Relaxed structures from a DFT study of Sn substituting for Mo at the (112)[1-10] symmetric tilt grain boundary in C11b MoSi2

They can include metastable forms and reference structures, such as a clean host or a free molecule. Learned potentials proposed many of the starting structures, and made any amorphous part.

A bicrystal and its third vector (Mo55Si112Sn), relaxed in r2SCAN:
168
Lattice="9.056 0 0 4.528 9.0347 0 0 0 28.3287" pbc="T T T"
Mo 1.131 0.515 0
Mo 5.659 0.515 0
Mo 5.659 5.033 0
Mo 10.187 5.033 0
Si 3.395 4.014 1.129
Si 7.923 4.014 1.13
Si 7.923 8.531 1.129
Si 12.451 8.531 1.13
Si 5.659 2.734 1.342
Si 10.187 2.734 1.342
Si 5.659 7.251 1.343
Si 10.187 7.251 1.343
Mo 3.395 1.692 2.2
Mo 7.923 1.692 2.201
Mo 3.395 6.209 2.2
Mo 7.923 6.209 2.201
Si 1.131 0.558 2.746
Si 5.659 0.558 2.746
Si 5.659 5.076 2.746
Si 10.187 5.076 2.746
Si 3.395 3.955 3.553
Si 7.923 3.954 3.556
Si 7.923 8.471 3.555
Si 12.451 8.472 3.556
Mo 5.659 2.819 4.091
Mo 10.187 2.82 4.091
Mo 5.659 7.337 4.091
Mo 10.187 7.337 4.091
Si 3.395 1.699 4.739
Si 7.923 1.7 4.743
Si 3.395 6.218 4.741
Si 7.923 6.217 4.743
Si 1.13 0.55 5.414
Si 5.66 0.55 5.414
Si 5.66 5.068 5.412
Si 10.186 5.068 5.412
Mo 3.395 3.953 6.086
Mo 7.923 3.952 6.09
Mo 7.923 8.469 6.087
Mo 12.451 8.471 6.089
Si 5.66 2.831 6.702
Si 10.186 2.831 6.702
Si 5.659 7.351 6.704
Si 10.187 7.351 6.704
Si 3.395 1.676 7.383
Si 7.923 1.685 7.405
Si 3.395 6.206 7.389
Si 7.923 6.2 7.397
Mo 1.132 0.563 8.017
Mo 5.658 0.563 8.017
Mo 5.659 5.082 8.013
Mo 10.187 5.082 8.013
Si 3.395 3.968 8.666
Si 7.923 3.969 8.692
Si 7.923 8.478 8.681
Si 12.451 8.487 8.693
Si 5.662 2.816 9.353
Si 10.185 2.816 9.353
Si 5.661 7.334 9.36
Si 10.185 7.334 9.36
Mo 3.395 1.683 10.003
Mo 7.923 1.696 10.02
Mo 3.395 6.211 9.998
Mo 7.923 6.219 10.012
Si 1.123 0.555 10.569
Si 5.667 0.555 10.569
Si 5.667 5.079 10.57
Si 10.179 5.079 10.57
Si 3.395 3.945 11.23
Si 7.923 8.448 11.344
Si 7.923 3.965 11.366
Si 12.451 8.491 11.387
Mo 5.676 2.819 11.881
Mo 10.171 2.82 11.881
Mo 5.666 7.342 11.912
Mo 10.18 7.342 11.912
Si 3.395 1.681 12.604
Si 3.395 6.343 12.681
Si 7.923 1.77 12.806
Si 7.923 6.311 12.791
Si 1.125 0.516 13.027
Si 5.666 0.516 13.027
Si 5.771 5.037 13.041
Si 10.075 5.037 13.041
Sn 3.394 3.876 14.164
Mo 7.923 3.961 14.164
Mo 7.923 8.532 14.164
Mo 12.451 8.507 14.164
Si 1.125 0.516 15.302
Si 5.665 0.516 15.302
Si 5.771 5.037 15.288
Si 10.075 5.037 15.288
Si 7.923 1.77 15.523
Si 7.923 6.311 15.538
Si 3.395 6.342 15.648
Si 3.395 1.681 15.724
Mo 5.676 2.82 16.448
Mo 10.171 2.82 16.447
Mo 5.666 7.342 16.417
Mo 10.18 7.342 16.417
Si 12.451 8.491 16.942
Si 7.923 3.965 16.963
Si 7.923 8.448 16.985
Si 3.395 3.945 17.098
Si 1.123 0.555 17.76
Si 5.667 0.554 17.76
Si 5.667 5.079 17.759
Si 10.179 5.079 17.759
Mo 3.395 1.683 18.325
Mo 7.923 1.696 18.309
Mo 3.395 6.211 18.331
Mo 7.923 6.219 18.316
Si 5.662 2.816 18.976
Si 10.185 2.816 18.976
Si 5.661 7.334 18.968
Si 10.185 7.334 18.968
Si 7.923 3.969 19.636
Si 7.923 8.478 19.647
Si 12.451 8.487 19.635
Si 3.395 3.968 19.662
Mo 1.132 0.563 20.312
Mo 5.658 0.563 20.312
Mo 5.66 5.082 20.316
Mo 10.187 5.082 20.316
Si 3.395 1.676 20.946
Si 7.923 1.685 20.924
Si 3.395 6.206 20.94
Si 7.923 6.2 20.932
Si 5.66 2.831 21.626
Si 10.186 2.831 21.626
Si 5.659 7.351 21.625
Si 10.187 7.351 21.625
Mo 3.395 3.952 22.243
Mo 7.923 3.952 22.238
Mo 7.923 8.469 22.242
Mo 12.451 8.471 22.24
Si 1.13 0.55 22.914
Si 5.66 0.55 22.914
Si 5.66 5.068 22.917
Si 10.186 5.068 22.916
Si 3.395 1.699 23.59
Si 7.923 1.7 23.585
Si 3.395 6.218 23.587
Si 7.923 6.217 23.586
Mo 5.659 2.82 24.238
Mo 10.187 2.82 24.238
Mo 5.659 7.337 24.238
Mo 10.187 7.337 24.238
Si 3.395 3.955 24.775
Si 7.923 3.954 24.773
Si 7.923 8.471 24.774
Si 12.451 8.472 24.772
Si 1.131 0.558 25.583
Si 5.659 0.558 25.583
Si 5.659 5.076 25.583
Si 10.187 5.076 25.583
Mo 3.395 1.692 26.129
Mo 7.923 1.692 26.127
Mo 3.395 6.209 26.129
Mo 7.923 6.209 26.128
Si 5.659 2.734 26.986
Si 10.187 2.734 26.986
Si 5.659 7.251 26.986
Si 10.187 7.251 26.986
Si 3.395 4.014 27.2
Si 7.923 4.014 27.199
Si 7.923 8.531 27.199
Si 12.451 8.531 27.199

A bicrystal and its third vector (Mo27Si56Sn), relaxed in r2SCAN:
84
Lattice="4.528 4.5174 0 -4.528 4.5174 0 0 0 28.5033" pbc="T T T"
Mo -3.396 5.031 0.002
Mo 1.133 5.031 0.001
Si -1.131 4.011 1.131
Si 3.397 4.012 1.131
Si 1.133 2.732 1.345
Si 1.133 7.249 1.345
Mo -1.131 1.689 2.201
Mo -1.131 6.206 2.202
Si -3.395 5.074 2.748
Si 1.133 5.074 2.748
Si -1.131 3.952 3.557
Si 3.397 3.952 3.557
Mo 1.133 2.818 4.092
Mo 1.133 7.335 4.092
Si -1.131 1.698 4.743
Si -1.131 6.216 4.742
Si -3.395 5.067 5.417
Si 1.133 5.067 5.417
Mo -1.131 3.95 6.09
Mo 3.397 3.952 6.089
Si 1.133 2.832 6.705
Si 1.133 7.35 6.705
Si -1.131 1.685 7.395
Si -1.131 6.195 7.39
Mo -3.396 5.081 8.019
Mo 1.134 5.081 8.019
Si -1.131 3.966 8.686
Si 3.397 3.969 8.676
Si 1.138 2.817 9.358
Si 1.127 7.334 9.358
Mo -1.131 1.699 10.014
Mo -1.131 6.203 10.005
Si -3.403 5.078 10.598
Si 1.141 5.078 10.598
Si 3.397 3.947 11.26
Si -1.132 3.95 11.365
Mo 1.127 2.829 11.895
Mo 1.138 7.346 11.894
Si -1.133 6.222 12.61
Si -1.132 1.831 12.725
Si -3.284 5.059 13.114
Si 1.016 5.061 13.113
Sn 3.389 3.888 14.254
Mo -1.133 3.962 14.254
Si -3.283 5.059 15.392
Si 1.016 5.061 15.392
Si -1.132 1.832 15.781
Si -1.132 6.222 15.897
Mo 1.127 2.83 16.611
Mo 1.138 7.346 16.612
Si -1.132 3.95 17.142
Si 3.397 3.948 17.247
Si -3.403 5.078 17.908
Si 1.141 5.078 17.908
Mo -1.131 1.7 18.493
Mo -1.132 6.203 18.501
Si 1.138 2.818 19.148
Si 1.127 7.335 19.148
Si -1.131 3.966 19.821
Si 3.396 3.969 19.83
Mo -3.397 5.081 20.487
Mo 1.134 5.081 20.487
Si -1.132 1.686 21.111
Si -1.132 6.195 21.117
Si 1.132 2.833 21.801
Si 1.132 7.35 21.801
Mo -1.132 3.951 22.416
Mo 3.396 3.952 22.418
Si -3.396 5.067 23.089
Si 1.132 5.067 23.089
Si -1.132 1.699 23.764
Si -1.132 6.216 23.764
Mo 1.132 2.818 24.414
Mo 1.132 7.336 24.414
Si -1.132 3.952 24.95
Si 3.396 3.953 24.949
Si -3.396 5.074 25.758
Si 1.133 5.074 25.758
Mo -1.132 1.69 26.305
Mo -1.132 6.207 26.304
Si 1.132 2.732 27.161
Si 1.132 7.249 27.161
Si -1.132 4.012 27.375
Si 3.397 4.012 27.375

A bicrystal and its third vector (Mo13Si28Sn), relaxed in r2SCAN:
42
Lattice="4.528 0 -0.0003 0 4.5174 -0.0002 -0.0017 -0.0013 29.0515" pbc="T T T"
Mo 1.13 0.523 0
Si 3.396 4.021 1.13
Si 1.131 2.74 1.344
Mo 3.395 1.698 2.198
Si 1.131 0.566 2.748
Si 3.395 3.961 3.555
Mo 1.131 2.826 4.09
Si 3.395 1.707 4.739
Si 1.131 0.559 5.419
Mo 3.395 3.96 6.085
Si 1.131 2.844 6.706
Si 3.395 1.689 7.38
Mo 1.131 0.571 8.019
Si 3.395 3.977 8.688
Si 1.131 2.825 9.358
Mo 3.395 1.705 9.986
Si 1.131 0.569 10.626
Si 3.395 3.95 11.328
Mo 1.131 2.828 11.914
Si 3.396 1.679 12.534
Si 1.137 0.576 13.284
Sn 3.406 3.684 14.527
Si 1.139 0.574 15.768
Si 3.393 1.677 16.519
Mo 1.127 2.825 17.139
Si 3.391 3.947 17.724
Si 1.127 0.565 18.427
Mo 3.391 1.701 19.067
Si 1.126 2.822 19.694
Si 3.39 3.974 20.365
Mo 1.126 0.568 21.033
Si 3.39 1.686 21.673
Si 1.126 2.84 22.346
Mo 3.39 3.957 22.968
Si 1.126 0.556 23.634
Si 3.39 1.704 24.314
Mo 1.126 2.823 24.963
Si 3.39 3.958 25.497
Si 1.126 0.563 26.305
Mo 3.39 1.695 26.854
Si 1.126 2.738 27.709
Si 3.39 4.018 27.922
